Relaxed structures: WS2 on WSSe

In the stack, the two sheets are strained by up to about 3% to share a cell.

The stack (S21Se7W14), relaxed in r2SCAN+rVV10:
42
Lattice="8.4815 0 0 -4.2407 7.3452 0 0 0 23.8945" pbc="T T F"
S 3.635 0.7 6.989
S 0.606 1.748 6.988
S 6.058 2.798 6.989
S 3.03 3.847 6.989
S 0 4.897 6.989
S -3.03 5.946 6.988
S 2.424 6.996 6.988
W -0.001 0 8.529
W 5.453 1.049 8.53
W 2.423 2.098 8.53
W -0.606 3.148 8.53
W 4.847 4.197 8.529
W 1.818 5.246 8.529
W -1.211 6.297 8.529
Se 3.634 0.702 10.244
Se 0.603 1.75 10.242
Se 6.059 2.798 10.245
Se 3.03 3.846 10.244
Se 0.001 4.897 10.245
Se -3.027 5.947 10.238
Se 2.422 6.992 10.242
S 6.975 0.522 13.779
S 1.525 1.569 13.779
S 4.55 2.618 13.776
S -0.902 3.666 13.776
S 2.126 4.719 13.777
S -3.327 5.766 13.783
S -0.295 6.815 13.777
W 0.31 0.171 15.332
W 3.34 1.219 15.332
W 6.368 2.269 15.331
W 0.916 3.318 15.33
W 3.944 4.367 15.332
W -1.507 5.416 15.331
W 1.521 6.466 15.331
S 6.974 0.519 16.884
S 1.522 1.569 16.884
S 4.55 2.618 16.883
S -0.901 3.668 16.884
S 2.128 4.717 16.884
S -3.325 5.767 16.884
S -0.296 6.816 16.884
